Relaxed point defects in SiO2 (P6222)

Each is one defect in a periodic cell, named by the atoms that it adds and removes. Nearby atoms may have rearranged, and its site needn't be the most stable one. Unless it was free, the lattice is the bulk crystal's, which may come from another functional.

One interstitial Ag atom (AgO36Si18), relaxed in r2SCAN with the lattice free:
55
Lattice="7.5249 4.3292 -0.0495 -0.014 8.682 0.0512 -0.1094 0.0645 10.9043" pbc="T T T"
Si 4.779 4.274 0.061
Si 2.332 8.546 0.053
O 6.561 9.716 0.587
O 1.334 0.911 0.708
O 3.859 5.315 0.88
O 0.891 3.512 0.975
O 5.816 3.531 1.047
O 3.26 7.863 1.189
Si 1.323 2.16 1.741
Si 6.328 10.824 1.728
Si 3.728 6.517 1.947
O 2.828 2.324 2.339
O 0.189 6.814 2.529
O 5.166 6.76 2.623
O 5.253 10.236 2.776
O 0.216 1.881 2.883
O 2.638 6.131 3.097
Si 3.957 10.817 3.544
Si 6.405 6.615 3.641
Si 1.243 6.691 3.728
O 4.494 3.547 4.163
O 6.525 8.024 4.42
O 1.504 8.141 4.364
Ag 2.049 3.721 4.549
O 6.148 5.459 4.731
O 3.535 9.753 4.678
O 0.671 5.753 4.931
Si 5.023 4.508 5.367
Si 2.376 8.942 5.456
Si 7.238 8.92 5.552
O 3.842 5.437 6
O 1.369 1.213 6.211
O 6.088 9.751 6.323
O 3.122 7.941 6.472
O 5.656 3.654 6.564
O 0.45 3.697 6.756
Si 3.632 6.575 7.149
Si 1.06 2.312 7.354
Si 6.061 10.978 7.368
O 5.033 6.843 7.905
O 0.002 6.89 8.045
O 2.449 2.613 8.117
O 2.527 6.089 8.218
O -0.024 1.698 8.389
O 4.986 10.628 8.513
Si 1.163 6.364 9.034
Si 6.086 6.381 9.043
Si 3.553 10.805 9.224
O 0.717 4.96 9.681
O 5.514 5.08 9.805
O 3.146 9.388 9.882
O 6.296 7.569 10.118
O 1.381 7.467 10.195
O 3.675 3.251 10.317
Si 7.322 8.629 10.776

One Si vacancy (O48Si23), relaxed in r2SCAN:
71
Lattice="5.0597 8.7637 0 5.0597 -8.7637 0 0 0 -11.0805" pbc="T T T"
Si 5.06 4.382 -11.073
O 3.217 -1.319 -10.802
O 1.843 1.319 -10.802
O 8.574 -0.878 -10.151
O 6.606 0.878 -10.151
O 6.102 -5.107 -10.095
O 4.018 -3.657 -10.095
O 5.909 3.39 -10.128
O 4.211 5.374 -10.128
Si 3.565 -2.262 -9.435
Si 1.495 2.262 -9.435
Si 8.765 -2.17 -9.206
Si 6.415 2.17 -9.206
O 5.314 -7.058 -8.487
O 2.268 -2.477 -8.505
O 7.336 -2.49 -8.519
O 4.806 -1.706 -8.487
O 2.792 2.477 -8.505
O 7.844 2.49 -8.519
O 5.324 1.882 -8.047
O 4.796 6.882 -8.047
Si 3.999 -6.697 -7.536
Si 6.12 -2.067 -7.536
Si 3.901 2.215 -7.355
Si 6.219 6.549 -7.355
O 4.306 -5.432 -6.575
O 5.813 -3.331 -6.575
O 1.592 -0.943 -6.457
O 6.619 -0.872 -6.535
O 3.468 0.943 -6.457
O 8.56 0.872 -6.535
O 4.038 3.546 -6.426
O 6.082 5.218 -6.426
Si 5.06 -4.382 -5.61
Si 2.53 0 -5.54
Si 7.59 0 -5.54
Si 5.06 4.382 -5.471
O 6.082 -5.218 -4.655
O 4.038 -3.546 -4.655
O 3.468 -0.943 -4.623
O 1.592 0.943 -4.623
O 8.56 -0.872 -4.545
O 6.619 0.872 -4.545
O 5.813 3.331 -4.506
O 4.306 5.432 -4.506
Si 6.219 -6.549 -3.726
Si 3.901 -2.215 -3.726
Si 6.12 2.067 -3.545
Si 3.999 6.697 -3.545
O 4.796 -6.882 -3.034
O 5.324 -1.882 -3.034
O 2.792 -2.477 -2.576
O 7.844 -2.49 -2.561
O 4.806 1.706 -2.594
O 2.268 2.477 -2.576
O 7.336 2.49 -2.561
O 5.314 7.058 -2.594
Si 6.415 -2.17 -1.874
Si 8.765 2.17 -1.874
Si 1.495 -2.262 -1.646
Si 3.565 2.262 -1.646
O 4.211 -5.374 -0.953
O 5.909 -3.39 -0.953
O 4.018 3.657 -0.986
O 6.102 5.107 -0.986
O 6.606 -0.878 -0.929
O 8.574 0.878 -0.929
O 1.843 -1.319 -0.279
O 3.217 1.319 -0.279
Si 5.06 -4.382 -0.008
Si 7.59 0 0
